Relaxed point defects in RbNaZnO2 (C2/c)

Each is one defect in a periodic cell, named by the atoms that it adds and removes. Nearby atoms may have rearranged, and its site needn't be the most stable one. Unless it was free, the lattice is the bulk crystal's, which may come from another functional.

One interstitial H atom (HNa10O20Rb10Zn10, charge +1), loosely relaxed in r2SCAN:
51
Lattice="7.0561 4.9988 4.7168 7.0561 -4.9988 4.7168 9.7117 0 -4.5986" pbc="T T T"
O 10.766 -1.104 -2.77
O 12.494 0.995 -1.718
Zn 4.079 0.06 -1.189
Rb 7.437 -1.279 -1.116
Rb 14.179 -1.306 -1.054
Zn 10.863 0.054 -1.102
Na 14.214 2.321 -1.032
O 9.281 1.057 -0.452
O 15.997 1.039 -0.336
O 4.187 -1.101 0.492
O 10.914 -1.118 0.578
O 14.27 3.904 0.607
O 17.539 -1.287 0.844
Rb 5.757 1.349 1.065
Na 12.677 -2.377 1.242
Na 5.957 -2.332 1.186
Zn 2.628 -0.119 1.175
Zn 9.352 -0.122 1.176
Rb 12.656 1.249 1.243
Na 9.29 2.638 1.231
Rb 16.011 -3.804 1.286
Zn 15.938 -0.055 1.329
Na 16.049 2.679 1.309
O 14.424 -1.101 1.932
O 7.705 -1.032 1.87
O 11.065 3.912 1.879
O 12.755 -3.949 2.919
O 9.429 1.04 2.91
O 16.096 1.062 2.961
Zn 7.678 0.356 3.219
Na 7.802 -2.664 3.517
Rb 11.219 -1.269 3.542
Na 11.191 2.328 3.538
Na 14.555 -2.692 3.593
Zn 14.501 0.064 3.623
Zn 21.224 0.067 3.645
Na 17.874 2.309 3.629
Rb 7.813 3.815 3.557
Rb 17.89 -1.286 3.706
O 9.601 -3.895 4.236
O 12.927 1.067 4.251
O 19.645 1.055 4.284
H 8.409 -0.706 4.948
O 14.573 -1.109 5.278
Zn 12.999 -0.087 5.922
Rb 16.369 1.258 5.917
Rb 9.769 1.391 5.911
Na 9.729 -2.439 5.993
Zn 19.733 -0.1 5.963
O 11.415 -1.09 6.573
O 13.091 1.084 7.585

One interstitial H atom (HNa10O20Rb10Zn10, charge -1), loosely relaxed in r2SCAN:
51
Lattice="7.0561 4.9988 4.7168 7.0561 -4.9988 4.7168 9.7117 0 -4.5986" pbc="T T T"
O 10.739 -1.103 -2.757
O 12.501 1.006 -1.797
Rb 14.347 -1.324 -1.17
Zn 4.105 0.068 -1.175
Rb 7.403 -0.779 -1.139
Zn 10.908 0.071 -1.096
Na 14.195 2.308 -1.006
O 9.348 1.185 -0.499
O 15.924 1.023 -0.389
O 4.279 -1.1 0.472
O 10.949 -0.991 0.605
O 14.275 3.985 0.607
Rb 16.157 -3.726 1.215
Na 12.751 -2.195 1.216
Zn 2.634 -0.204 1.153
Zn 9.329 -0.006 1.181
Rb 5.904 1.286 1.209
Na 9.314 2.757 1.193
Zn 16.245 -0.164 1.273
Rb 12.807 1.268 1.311
Na 15.948 2.553 1.49
O 7.732 -1.036 1.78
O 11.158 3.924 1.856
O 14.608 -0.997 1.965
H 17.248 0.649 2.236
O 9.284 1.172 2.83
O 12.641 -3.762 2.884
Na 7.801 -2.762 3.349
Rb 10.931 -1.353 3.506
Zn 7.795 0.053 3.493
Na 11.102 2.322 3.492
Na 14.542 -2.574 3.586
Rb 18.129 -1.402 3.634
O 15.399 1.778 3.579
Na 17.729 2.303 3.626
Rb 7.659 3.637 3.615
Zn 21.232 0.106 3.651
Zn 14.429 0.174 3.679
O 9.513 -4.064 4.197
O 12.536 0.76 4.188
O 19.679 1.171 4.295
O 7.923 -1.299 4.977
O 14.548 -1.093 5.311
Na 13.205 2.514 5.586
Na 9.663 -2.449 5.826
Rb 9.849 1.266 5.823
Zn 12.885 -0.206 5.885
Zn 19.736 0.028 5.946
Rb 16.47 1.227 5.971
O 11.343 -1.169 6.66
O 13.045 1.076 7.471

One interstitial H atom (HNa10O20Rb10Zn10, atomic moments summing to 0.6 μB), loosely relaxed in r2SCAN:
51
Lattice="7.0561 4.9988 4.7168 7.0561 -4.9988 4.7168 9.7117 0 -4.5986" pbc="T T T"
O 10.752 -1.109 -2.783
O 12.453 1.049 -1.808
Zn 4.138 0.073 -1.164
Rb 14.178 -1.298 -1.135
Rb 7.37 -1.075 -1.105
Zn 10.871 0.098 -1.127
Na 14.196 2.312 -1.079
O 9.284 1.106 -0.514
O 4.241 -1.079 0.499
O 10.997 -0.991 0.584
O 14.265 3.932 0.586
Na 5.996 -2.385 1.117
Zn 2.612 -0.142 1.129
Rb 16.1 -3.758 1.209
Na 12.743 -2.275 1.246
Zn 16.173 -0.228 1.162
Zn 9.349 -0.058 1.161
Rb 5.964 1.289 1.169
Na 9.339 2.706 1.16
Rb 12.736 1.282 1.252
Na 15.999 2.633 1.281
O 7.771 -1.089 1.778
O 14.527 -1.005 1.933
O 11.134 3.918 1.869
H 16.366 0.968 2.816
O 9.365 1.126 2.819
O 12.728 -3.853 2.896
Na 7.818 -2.721 3.422
O 15.777 1.564 3.387
Rb 11.079 -1.265 3.536
Zn 7.834 0.061 3.451
Na 11.135 2.338 3.528
Rb 7.777 3.668 3.528
Na 14.568 -2.643 3.556
Rb 18.095 -1.396 3.593
Zn 14.409 0.072 3.625
Zn 21.229 0.087 3.639
Na 17.924 2.411 3.675
O 6.221 0.999 4.143
O 9.557 -4.01 4.174
O 12.769 0.973 4.226
O 19.664 1.115 4.289
O 7.991 -1.209 5.03
O 14.577 -1.085 5.268
Na 9.711 -2.415 5.81
Rb 9.706 1.217 5.837
Zn 12.961 -0.13 5.913
Zn 19.742 -0.038 5.948
Rb 16.442 1.222 6.01
O 11.397 -1.117 6.593
O 13.081 1.067 7.547
